Relaxed structures: BeZn3Se4

In BeZn3Se4, a fraction x of the Se atoms was replaced by S. Every composition used one cell of 8 atoms with 4 of these sites, and the atoms and the lattice relaxed.

BeZn3Se4 (P-43m), relaxed in AM05+U (VASP):
{"group": "P-43m", "cell": {"a": 5.474}, "sites": [["Be", "1a", 0, 0, 0], ["Se", "4e", 0.2385, 0.2385, 0.2385], ["Zn", "3c", 0, 0.5, 0.5]]}

BeZn3Se4 (P-43m), relaxed in OFR2 (VASP):
{"group": "P-43m", "cell": {"a": 5.514}, "sites": [["Be", "1a", 0, 0, 0], ["Se", "4e", 0.237, 0.237, 0.237], ["Zn", "3c", 0, 0.5, 0.5]]}

BeZn3Se3S (R3m), relaxed in PBEsol (our DFT code):
{"group": "R3m", "cell": {"a": 7.7, "c": 9.39}, "sites": [["Be", "3a", 0, 0, 0.008], ["S", "3a", 0, 0, 0.2362], ["Se", "9b", 0.1759, 0.3518, 0.5883], ["Zn", "9b", 0.0083, 0.5042, 0.997]]}

BeZn3Se3S (R3m), relaxed in r2SCAN (our DFT code):
{"group": "R3m", "cell": {"a": 7.746, "c": 9.447}, "sites": [["Be", "3a", 0, 0, 0.0077], ["S", "3a", 0, 0, 0.2362], ["Se", "9b", 0.1756, 0.3512, 0.5882], ["Zn", "9b", 0.0081, 0.5041, 0.9971]]}

BeZn3Se3S (R3m), relaxed in OFR2 (VASP):
{"group": "R3m", "cell": {"a": 7.71, "c": 9.395}, "sites": [["Be", "3a", 0, 0, 0.0085], ["S", "3a", 0, 0, 0.2373], ["Se", "9b", 0.1757, 0.3513, 0.588], ["Zn", "9b", 0.0074, 0.5037, 0.9967]]}

BeZn3Se2S2 (Cmm2), relaxed in PBEsol (our DFT code):
{"group": "Cmm2", "cell": {"a": 7.568, "b": 7.613, "c": 5.365}, "sites": [["Be", "2a", 0, 0, 0.0154], ["S", "4d", 0.2355, 0, 0.2365], ["Se", "4e", 0, 0.2359, 0.7647], ["Zn", "2b", 0, 0.5, 0.0106], ["Zn", "4c", 0.25, 0.25, 0.4858]]}

BeZn3Se2S2 (Cmm2), relaxed in AM05+U (VASP):
{"group": "Cmm2", "cell": {"a": 7.515, "b": 7.548, "c": 5.325}, "sites": [["Be", "2a", 0, 0, 0.0142], ["S", "4d", 0.2378, 0, 0.2388], ["Se", "4e", 0, 0.2385, 0.7623], ["Zn", "2b", 0, 0.5, 0.0124], ["Zn", "4c", 0.25, 0.25, 0.4855]]}

BeZn3Se2S2 (Cmm2), relaxed in OFR2 (VASP):
{"group": "Cmm2", "cell": {"a": 7.581, "b": 7.622, "c": 5.371}, "sites": [["Be", "2a", 0, 0, 0.9856], ["S", "4d", 0.2358, 0, 0.7631], ["Se", "4e", 0, 0.2367, 0.236], ["Zn", "2b", 0, 0.5, 0.9888], ["Zn", "4c", 0.25, 0.25, 0.5137]]}

BeZn3SeS3 (R3m), relaxed in HSE06 (our DFT code):
{"group": "R3m", "cell": {"a": 7.555, "c": 9.301}, "sites": [["Be", "3a", 0, 0, 0.0074], ["S", "9b", 0.0209, 0.5104, 0.7453], ["Se", "3a", 0, 0, 0.7654], ["Zn", "9b", 0.0076, 0.5038, 0.9971]]}

BeZn3SeS3 (R3m), relaxed in PBEsol (our DFT code):
{"group": "R3m", "cell": {"a": 7.479, "c": 9.202}, "sites": [["Be", "3a", 0, 0, 0.0074], ["S", "9b", 0.0195, 0.5098, 0.7456], ["Se", "3a", 0, 0, 0.7646], ["Zn", "9b", 0.0082, 0.5041, 0.9971]]}

BeZn3SeS3 (R3m), relaxed in OFR2 (VASP):
{"group": "R3m", "cell": {"a": 7.49, "c": 9.212}, "sites": [["Be", "3a", 0, 0, 0.0069], ["S", "9b", 0.019, 0.5095, 0.7458], ["Se", "3a", 0, 0, 0.7638], ["Zn", "9b", 0.0082, 0.5041, 0.9973]]}

BeZn3S4 (P-43m), relaxed in HSE06 (our DFT code):
{"group": "P-43m", "cell": {"a": 5.281}, "sites": [["Be", "1a", 0, 0, 0], ["S", "4e", 0.2343, 0.2343, 0.2343], ["Zn", "3c", 0, 0.5, 0.5]]}

BeZn3S4 (P-43m), relaxed in AM05+U (VASP):
{"group": "P-43m", "cell": {"a": 5.179}, "sites": [["Be", "1a", 0, 0, 0], ["S", "4e", 0.238, 0.238, 0.238], ["Zn", "3c", 0, 0.5, 0.5]]}

BeZn3S4 (P-43m), relaxed in OFR2 (VASP):
{"group": "P-43m", "cell": {"a": 5.237}, "sites": [["Be", "1a", 0, 0, 0], ["S", "4e", 0.2358, 0.2358, 0.2358], ["Zn", "3c", 0, 0.5, 0.5]]}
